Relaxed surfaces of Li2ZnF4 (P4122)

Miller indices refer to the conventional cell with roughly a = 6.0 Å, c = 8.4 Å. A slab's termination, or an adsorbate's site, needn't be the most stable one. Unless it was free, the lattice is the bulk crystal's, which may come from another functional.

A (001) slab (64 F, 32 Li and 16 Zn atoms), relaxed in r2SCAN:
112
Lattice="8.3155 0 0 0 8.3155 0 0 0 30.6577" pbc="T T F"
F 0.955 1.09 7.982
Li 4.788 2.791 7.964
F 7.32 2.957 8.014
F 5.112 5.051 7.977
F 3.303 7.083 7.983
F 5.251 0.963 8.108
F 3.009 3.175 8.09
F 1.152 4.957 8.138
F 7.047 7.376 8.142
Li 7.374 0.955 8.16
Zn 0.993 2.99 8.167
Li 3.142 5.162 8.155
Zn 5.19 7.063 8.161
Li 2.105 8.259 8.916
Li 6.438 4.246 9.044
F 5.133 3.051 9.946
Zn 5.258 1.046 10.147
F 7.235 0.987 10.119
F 3.093 5.14 10.109
Zn 1.117 5.295 10.115
Li 7.403 7.374 10.088
F 3.196 1.096 10.174
F 1.096 3.196 10.192
Li 3.149 3.203 10.163
F 7.381 5.315 10.202
F 1.024 7.264 10.178
F 5.232 7.324 10.185
Li 8.296 2.057 11.218
Li 4.131 6.205 11.231
F 3.18 3.085 12.127
F 7.317 7.258 12.147
Zn 3.024 1.105 12.198
F 5.104 1.149 12.163
F 0.948 5.283 12.167
Zn 7.202 5.289 12.229
Li 0.935 7.38 12.196
F 1.056 0.998 12.316
Li 5.098 3.201 12.257
F 7.169 3.214 12.255
F 5.224 5.131 12.299
F 3.037 7.366 12.272
Li 6.237 0.005 13.245
Li 2.082 4.16 13.234
F 3.046 0.948 14.239
F 5.22 3.15 14.229
F 1.061 7.307 14.221
Li 0.931 0.923 14.293
Zn 7.198 3.043 14.297
F 0.944 3.051 14.326
Li 5.089 5.089 14.297
F 7.202 5.102 14.256
Zn 3.033 7.2 14.301
F 5.101 7.201 14.327
F 7.307 1.068 14.368
F 3.152 5.22 14.367
Li 4.152 2.072 15.328
Li 0.006 6.23 15.33
F 1.006 1.062 16.29
F 7.372 3.044 16.331
F 5.166 5.226 16.29
F 3.214 7.209 16.332
F 5.272 0.944 16.402
Li 7.384 0.931 16.36
Zn 1.125 3.042 16.356
F 3.097 3.149 16.437
F 1.111 5.106 16.418
Li 3.227 5.081 16.364
Zn 5.275 7.201 16.36
F 7.253 7.308 16.429
Li 2.076 0.002 17.424
Li 6.237 4.162 17.412
F 3.102 5.156 18.341
F 7.249 0.973 18.359
Zn 5.271 1.131 18.429
F 1.121 3.208 18.386
F 5.304 7.372 18.403
Li 7.375 7.359 18.401
F 3.21 1.125 18.49
F 5.156 3.101 18.51
Li 3.223 3.222 18.462
Zn 1.134 5.263 18.46
F 7.37 5.307 18.494
F 0.977 7.243 18.531
Li 0.027 2.048 19.427
Li 4.177 6.215 19.439
F 1.064 0.982 20.548
Zn 3.041 1.137 20.543
F 5.093 1.157 20.456
F 3.134 3.106 20.48
F 7.242 3.166 20.473
F 5.238 5.145 20.539
Zn 7.215 5.204 20.511
F 0.962 5.254 20.484
Li 1.008 7.361 20.495
F 3.061 7.354 20.466
Li 5.07 3.217 20.57
F 7.34 7.209 20.712
Li 6.035 0.088 21.614
Li 2.053 4.101 21.741
F 3.006 0.8 22.52
Li 1.016 1.005 22.503
Zn 7.283 2.905 22.497
F 5.426 3.218 22.516
Li 5.099 5.113 22.498
Zn 3.165 7.148 22.491
F 7.222 5.121 22.55
F 5.154 7.114 22.644
F 1.148 7.333 22.568
F 7.361 0.894 22.681
F 0.855 2.925 22.675
F 3.203 5.248 22.675
Li 7.685 6.949 22.693

A (001) slab (32 F, 16 Li and 8 Zn atoms), relaxed in r2SCAN with the first 25 atoms held:
56
Lattice="5.88 0 0 0 5.88 0 0 0 29.6983" pbc="T T F"
F 1.484 3.057 11.3
Zn 2.94 4.521 11.257
Li 0 4.559 11.257
F 1.463 5.839 11.335
Li 4.409 1.471 12.295
Li 1.321 0 13.332
Zn 1.359 2.94 13.332
F 0.041 4.417 13.254
F 2.823 4.396 13.289
F 0.041 1.463 13.41
F 2.823 1.484 13.375
Li 4.409 4.409 14.37
F 1.463 0.041 15.329
Li 0 1.321 15.407
Zn 2.94 1.359 15.407
F 1.484 2.823 15.364
F 4.396 2.823 15.45
F 4.417 0.041 15.485
Li 1.471 4.409 16.444
F 3.057 1.484 17.439
F 5.839 1.463 17.404
Li 4.559 0 17.482
Zn 4.521 2.94 17.482
F 3.057 4.396 17.524
F 5.839 4.417 17.56
F 1.473 0.081 7.107
F 1.483 2.687 7.148
F 4.369 0.168 7.227
Li 0.034 1.353 7.199
Zn 2.884 1.374 7.226
F 4.351 2.707 7.194
Li 1.466 4.347 8.009
Li 4.559 5.865 9.114
F 5.813 1.453 9.216
Zn 4.522 2.955 9.157
F 3.084 1.479 9.299
F 3.065 4.402 9.271
F 5.84 4.414 9.305
Li 1.469 1.462 10.19
F 4.401 3.072 11.307
F 4.427 5.81 11.336
Li 1.472 1.442 18.407
F 4.412 3.1 19.547
Li 0.042 4.49 19.467
Zn 2.882 4.477 19.494
F 1.454 3.01 19.591
F 1.44 5.816 19.604
F 4.411 5.771 19.823
Li 4.351 1.644 20.666
Li 1.413 0.017 21.517
Zn 1.384 2.787 21.607
F 2.804 4.377 21.601
F 0.008 1.344 21.743
F 2.775 1.403 21.722
F 0.176 4.359 21.693
Li 4.466 5.246 21.738

A (110) slab (48 F, 24 Li and 12 Zn atoms), relaxed in r2SCAN:
84
Lattice="8.2988 0 0 0 8.3155 0 0 0 26.5333" pbc="T T F"
F 0.196 0.671 7.908
Li 0.408 7.029 7.928
F 1.914 2.991 7.996
Li 0.068 3.299 8.036
F 4.286 5.274 8.022
F 6.238 7.143 8.039
F 4.02 0.822 8.144
F 6.496 3.284 8.089
Li 6.197 5.167 8.083
F 8.265 5.235 8.107
F 2.231 7.316 8.126
Zn 2.07 1.094 8.252
Zn 4.279 7.18 8.26
Li 3.105 4.148 8.946
Li 7.123 0.104 9.082
Zn 6.181 3.05 9.985
F 0.104 7.222 10.044
F 8.277 3.174 10.086
F 6.284 5.114 10.123
Zn 0.012 5.213 10.116
F 2.155 0.967 10.219
F 6.102 1.09 10.2
F 4.164 3.053 10.208
F 2.041 5.245 10.247
F 4.092 7.304 10.232
Li 4.134 0.94 10.28
Li 2.147 7.336 10.293
Li 1.042 2.076 11.228
Li 5.211 6.223 11.239
Li 6.23 0.968 12.132
F 6.18 3.058 12.095
Li 0.006 7.395 12.089
F 4.227 1.079 12.219
F 0.051 5.279 12.15
F 1.98 7.237 12.203
F 6.333 7.324 12.24
F 8.225 0.996 12.257
Zn 4.16 3.054 12.284
F 2.124 3.206 12.317
F 4.116 5.105 12.314
Zn 2.092 5.263 12.316
Li 3.099 0.012 13.271
Li 7.248 4.146 13.263
F 6.273 0.951 14.216
Zn 0.011 1.104 14.249
Zn 6.241 7.21 14.218
F 8.265 7.368 14.219
F 0.078 3.079 14.315
F 4.076 3.161 14.276
F 2.184 5.149 14.293
F 6.13 5.236 14.33
F 2.031 1.1 14.439
Li 2.081 3.19 14.401
Li 4.155 5.078 14.445
F 4.2 7.195 14.383
Li 5.191 2.082 15.305
Li 1.062 6.25 15.294
Li 6.296 5.137 16.24
F 0.015 1.105 16.325
F 1.953 3.068 16.333
F 6.304 3.191 16.314
Li 8.283 3.218 16.253
F 8.241 5.169 16.302
F 6.19 7.229 16.286
F 4.128 0.983 16.447
Zn 4.161 7.261 16.417
F 2.135 7.36 16.411
Zn 2.032 1.108 16.548
F 4.253 5.252 16.489
Li 2.974 4.054 17.451
Li 7.255 0.01 17.587
Zn 6.219 3.063 18.281
Zn 0.129 5.293 18.273
F 2.346 0.874 18.444
F 8.169 3.336 18.389
F 6.38 5.157 18.408
F 4.116 7.238 18.426
Li 4.217 0.858 18.497
F 6.063 1.166 18.537
F 2.088 5.33 18.494
F 0.136 7.2 18.511
Li 2.048 7.306 18.45
F 4.346 3.487 18.626
Li 4.557 5.444 18.606

A (102) slab (64 F, 32 Li and 16 Zn atoms), relaxed in r2SCAN with the first 46 atoms held:
112
Lattice="5.88 0 0 0 14.3933 0 0 0 27.621" pbc="T T F"
F 2.823 8.352 11.241
F 3.057 1.205 11.311
F 5.839 1.242 11.327
Zn 2.94 11.896 11.332
Li 0 11.865 11.354
F 1.463 10.774 12.028
F 4.417 3.51 12.075
Li 4.409 5.389 12.115
Zn 1.359 7.187 12.115
Li 4.409 8.985 12.116
Zn 4.521 14.384 12.115
F 1.463 3.6 12.203
F 4.417 10.864 12.155
Li 0 2.509 12.877
Zn 2.94 2.479 12.899
F 5.839 13.132 12.903
F 3.057 13.169 12.92
F 0.041 6.025 13.031
F 2.823 6.022 12.99
F 4.396 1.258 13.708
F 1.484 1.307 13.778
Li 1.321 4.785 13.811
F 1.484 8.263 13.843
Li 1.471 10.182 13.811
Li 4.559 11.982 13.811
Li 1.471 13.782 13.81
F 4.396 8.312 13.913
F 0.041 3.545 14.59
F 2.823 3.548 14.631
Li 0 7.06 14.744
Zn 2.94 7.091 14.722
F 3.057 10.794 14.701
F 5.839 10.832 14.718
F 1.463 5.97 15.418
Li 4.409 0.585 15.505
Zn 1.359 2.383 15.506
Li 4.409 4.181 15.506
F 4.417 6.06 15.546
Zn 4.521 9.579 15.506
F 4.417 13.099 15.466
F 1.463 13.189 15.593
F 5.839 8.327 16.294
F 3.057 8.365 16.31
Li 0 12.099 16.267
Zn 2.94 12.068 16.289
F 2.823 1.218 16.38
F 1.5 3.249 7.039
F 4.436 3.403 7.216
Li 1.485 5.093 7.234
Li 1.362 14.141 7.378
F 0.029 13.018 7.79
F 2.727 13.025 7.78
F 0.079 5.912 7.936
Li 0.028 2.425 7.995
Zn 2.937 2.388 7.999
F 2.967 5.817 7.966
F 1.463 1.113 8.539
F 4.37 1.137 8.517
Li 4.332 13.646 8.63
Zn 4.544 4.83 8.669
F 4.408 8.303 8.751
Zn 1.389 11.984 8.763
F 1.467 8.406 8.895
Li 4.427 10.016 9.065
Li 0.019 7.302 9.279
Zn 2.922 7.24 9.421
F 5.852 3.502 9.534
F 3.067 3.508 9.619
F 0.083 10.836 9.617
F 2.842 10.852 9.569
F 4.378 6.012 10.294
Li 1.47 0.617 10.439
Li 1.472 4.231 10.45
F 1.487 6.094 10.419
Li 1.345 9.485 10.436
Li 4.556 2.468 10.473
F 1.486 13.093 10.455
F 4.388 13.108 10.502
F 0.031 8.377 11.248
F 0.026 1.23 16.405
Li 1.459 5.356 17.14
F 1.493 10.837 17.123
F 4.399 10.852 17.124
Li 4.561 7.183 17.182
Li 1.471 8.962 17.18
F 1.489 3.47 17.26
Li 1.32 14.334 17.295
F 4.384 3.501 17.4
F 3.023 5.961 18.037
F 0.1 13.058 17.995
F 2.808 13.131 17.992
Li 5.834 2.126 18.11
Zn 2.917 2.213 18.139
F 5.853 6.009 18.088
F 1.415 1.209 18.771
Zn 4.494 4.826 18.919
F 4.391 8.317 18.919
Zn 1.393 11.785 18.902
F 1.461 8.424 18.956
Li 4.372 10.147 18.991
Li 4.4 12.608 18.961
F 4.396 1.359 19.104
Li 0.048 7.263 19.615
Zn 2.86 7.265 19.607
F 3.026 11.236 19.689
F 3.052 3.597 19.847
F 5.668 11.226 19.754
F 5.794 3.64 19.916
Li 1.481 4.5 20.235
Li 4.481 2.511 20.438
F 4.353 6.19 20.383
F 1.459 6.272 20.526

A (100) slab (32 F, 16 Li and 8 Zn atoms), relaxed in r2SCAN:
56
Lattice="5.88 0 0 0 8.2988 0 0 0 25.8199" pbc="T T F"
F 1.511 6.05 6.987
F 4.4 6.08 6.984
Li 4.59 4.335 7.179
Li 0.048 6.905 7.394
Zn 2.895 6.256 8.264
F 0.055 0.094 8.427
F 5.767 3.795 8.404
F 3.137 4.082 8.401
F 2.89 8.264 8.568
Li 1.537 3.32 8.853
Li 4.414 0.821 8.953
F 4.312 6.148 9.812
F 1.541 6.227 9.844
Zn 1.368 8.227 9.902
Zn 4.553 4.198 9.952
F 1.503 1.997 10.129
F 4.395 2.14 10.179
F 0.019 0.047 11.375
F 2.826 0.031 11.433
F 3.044 4.092 11.39
F 5.874 4.077 11.42
Li 1.495 5.221 11.429
Li 4.39 7.197 11.404
Zn 2.93 2.062 11.609
Li 5.879 2.056 11.579
F 1.436 1.958 12.895
F 4.432 2.166 12.89
Li 4.602 4.125 12.936
F 4.444 6.107 12.925
F 1.448 6.315 12.93
Li 1.278 8.275 12.884
Li 0.001 6.206 14.241
Zn 2.95 6.211 14.211
Li 4.385 1.071 14.391
Li 1.49 3.047 14.416
F 3.054 4.18 14.387
F 5.861 4.197 14.445
F 0.006 8.226 14.4
F 2.836 8.241 14.43
F 1.485 6.289 15.641
F 4.377 6.147 15.691
Zn 1.327 0.048 15.868
Zn 4.512 4.078 15.918
F 1.568 1.999 16.008
F 4.339 2.077 15.976
Li 1.466 4.97 16.867
Li 4.343 7.469 16.967
F 2.99 4.114 17.252
F 5.825 4.244 17.393
F 0.113 7.945 17.416
F 2.742 8.232 17.419
Zn 2.985 2.107 17.556
Li 5.832 2.755 18.426
Li 1.29 0.185 18.641
F 1.48 1.93 18.836
F 4.369 1.901 18.832
